Relaxed structures: Fm-3m CaF2(111) on I41/a CaZnF4(112)

4 cells of CaF2(111) on 1 of CaZnF4(112), with [1-21] along [11-1]; the film is strained by −0.7% and −3.5% in the plane and +2.3% along its normal. The learned potential PET-MAD placed the film on the substrate, for up to three pairs of terminations. DFT then relaxed up to 6 Å on each side of the interface, with the rest of the substrate held and the rest of the film rigid, and the same atoms of each slab alone.

The interface (36 Ca, 96 F and 12 Zn atoms), relaxed in r2SCAN+rVV10:
144
Lattice="6.5987 0 0 0 7.4097 0 0 0 50.4" pbc="T T F"
F 4.355 2.463 6.917
F 4.391 5.483 7.37
F 0.602 4.019 7.676
F 0.541 7.206 7.688
Ca 3.011 3.796 8.033
Ca 6.094 1.92 8.094
Zn 6.122 5.577 8.105
F 1.878 1.848 8.391
Zn 2.54 0.089 8.58
F 4.433 0.435 8.935
F 2.299 5.695 9.085
F 4.916 3.531 9.337
F 6.228 5.888 10.044
F 6.477 1.526 10.351
F 2.41 3.479 10.527
F 2.487 0.287 10.79
Ca 4.901 0.019 11.175
Zn 1.511 1.948 11.235
Zn 4.795 3.728 11.236
Ca 1.563 5.532 11.245
F 3.909 5.397 11.605
F 4.279 2.055 12.043
F 0.015 3.922 11.977
F 0.27 7.131 12.387
F 1.666 2.131 13.138
F 1.917 5.279 13.508
F 4.328 7.186 13.504
F 4.64 3.929 13.965
Zn 0.358 0 14.295
Ca 3.658 1.852 14.295
Ca 0.358 3.705 14.295
Zn 3.658 5.557 14.295
F 5.975 1.629 14.625
F 2.099 0.278 15.082
F 6.287 5.781 15.086
F 2.35 3.426 15.453
F 3.746 5.835 16.203
F 3.997 1.574 16.574
F 6.408 3.481 16.57
F 0.122 0.224 17.031
Ca 2.438 0 17.361
Zn 5.738 1.852 17.361
Zn 2.438 3.705 17.361
Ca 5.738 5.557 17.361
F 1.456 5.333 17.691
F 4.179 3.983 18.148
F 1.769 2.076 18.152
F 4.43 7.131 18.518
F 5.826 2.131 19.269
F 6.077 5.241 19.619
F 1.891 7.185 19.643
F 2.191 3.937 20.101
Zn 4.511 0 20.428
Ca 1.211 1.878 20.42
Ca 4.515 3.684 20.442
Zn 1.198 5.562 20.412
F 3.53 1.624 20.712
F 6.28 0.247 21.164
F 3.872 5.762 21.205
F 6.469 3.447 21.647
F 1.265 5.763 22.328
F 1.547 1.666 22.663
F 3.954 3.434 22.737
F 4.325 0.211 23.079
Ca 0.031 0.031 23.43
Ca 3.296 5.544 23.439
Zn 3.282 1.788 23.539
Zn 0.034 3.703 23.571
F 5.625 5.355 24.014
F 5.82 2.053 24.216
F 1.847 3.899 24.259
F 2.093 7.268 24.373
F 3.34 1.922 25.541
F 3.401 5.515 25.778
F 6.49 7.381 25.781
F 6.558 3.761 25.971
Ca 5.505 1.877 26.575
Ca 2.169 3.729 26.584
Ca 2.196 7.401 26.591
Ca 5.485 5.563 26.655
F 4.335 0.063 27.41
F 1.136 1.831 27.368
F 4.319 3.662 27.443
F 1.12 5.604 27.43
F 2.212 0.016 29.004
F 5.542 1.86 28.962
F 2.183 3.714 28.98
F 5.504 5.573 28.965
Ca 4.401 0.021 29.798
Ca 1.105 1.863 29.795
Ca 4.398 3.708 29.793
Ca 1.108 5.571 29.805
F 6.587 0.009 30.613
F 3.302 1.869 30.61
F 6.584 3.72 30.612
F 3.301 5.565 30.607
F 4.428 0.012 32.169
F 1.129 1.865 32.169
F 4.428 3.717 32.169
F 1.129 5.569 32.169
Ca 0.016 0.012 32.988
Ca 3.316 1.865 32.988
Ca 0.016 3.717 32.988
Ca 3.316 5.569 32.988
F 2.202 0.011 33.807
F 5.502 1.863 33.807
F 2.202 3.715 33.807
F 5.502 5.568 33.807
F 0.029 0.012 35.374
F 3.329 1.865 35.374
F 0.029 3.717 35.374
F 3.329 5.569 35.374
Ca 2.216 0.012 36.194
Ca 5.515 1.865 36.194
Ca 2.216 3.717 36.194
Ca 5.515 5.569 36.194
F 4.402 0.011 37.012
F 1.103 1.863 37.012
F 4.402 3.715 37.012
F 1.103 5.568 37.012
F 2.24 0.01 38.578
F 5.539 1.862 38.578
F 2.24 3.714 38.578
F 5.539 5.567 38.578
Ca 4.427 0.01 39.404
Ca 1.128 1.863 39.404
Ca 4.427 3.715 39.404
Ca 1.128 5.568 39.404
F 0.021 0.009 40.222
F 3.32 1.861 40.222
F 0.021 3.714 40.222
F 3.32 5.566 40.222
F 4.459 0.008 41.765
F 1.159 1.861 41.765
F 4.459 3.713 41.765
F 1.159 5.566 41.765
Ca 0.049 0.007 42.592
Ca 3.348 1.86 42.592
Ca 0.049 3.712 42.592
Ca 3.348 5.564 42.592
F 2.249 0.008 43.443
F 5.548 1.86 43.443
F 2.249 3.713 43.443
F 5.548 5.565 43.443

The strained slab of Fm-3m CaF2(111) alone (24 Ca and 48 F atoms), relaxed in r2SCAN+rVV10:
72
Lattice="6.5987 0 0 0 7.4097 0 0 0 30.72" pbc="T T F"
F 6.587 0.014 6.533
F 3.288 1.866 6.532
F 6.587 3.719 6.532
F 3.288 5.571 6.532
Ca 2.188 0.014 7.371
Ca 5.487 1.866 7.371
Ca 2.187 3.719 7.37
Ca 5.487 5.571 7.371
F 4.377 0.014 8.194
F 1.077 1.866 8.194
F 4.376 3.719 8.194
F 1.077 5.571 8.194
F 2.21 0.013 9.736
F 5.51 1.866 9.736
F 2.21 3.718 9.736
F 5.51 5.571 9.736
Ca 4.401 0.013 10.558
Ca 1.102 1.866 10.558
Ca 4.401 3.718 10.557
Ca 1.102 5.57 10.557
F 6.592 0.013 11.376
F 3.293 1.866 11.376
F 6.592 3.718 11.376
F 3.293 5.571 11.376
F 4.426 0.013 12.936
F 1.127 1.865 12.936
F 4.426 3.718 12.936
F 1.127 5.57 12.936
Ca 0.014 0.013 13.756
Ca 3.313 1.865 13.756
Ca 0.014 3.718 13.756
Ca 3.313 5.57 13.756
F 2.2 0.011 14.574
F 5.499 1.864 14.574
F 2.2 3.716 14.574
F 5.499 5.569 14.574
F 0.027 0.013 16.141
F 3.326 1.865 16.141
F 0.027 3.718 16.141
F 3.326 5.57 16.141
Ca 2.214 0.013 16.961
Ca 5.513 1.865 16.961
Ca 2.214 3.718 16.961
Ca 5.513 5.57 16.961
F 4.4 0.011 17.78
F 1.1 1.864 17.78
F 4.4 3.716 17.78
F 1.1 5.569 17.78
F 2.237 0.01 19.345
F 5.537 1.863 19.345
F 2.237 3.715 19.345
F 5.537 5.568 19.345
Ca 4.425 0.011 20.172
Ca 1.125 1.864 20.172
Ca 4.425 3.716 20.172
Ca 1.125 5.568 20.172
F 0.018 0.01 20.99
F 3.318 1.862 20.99
F 0.018 3.715 20.99
F 3.318 5.567 20.99
F 4.456 0.009 22.532
F 1.157 1.861 22.532
F 4.456 3.714 22.532
F 1.157 5.566 22.532
Ca 0.046 0.008 23.359
Ca 3.346 1.861 23.359
Ca 0.046 3.713 23.359
Ca 3.346 5.565 23.359
F 2.246 0.009 24.21
F 5.546 1.861 24.21
F 2.246 3.713 24.21
F 5.546 5.566 24.21
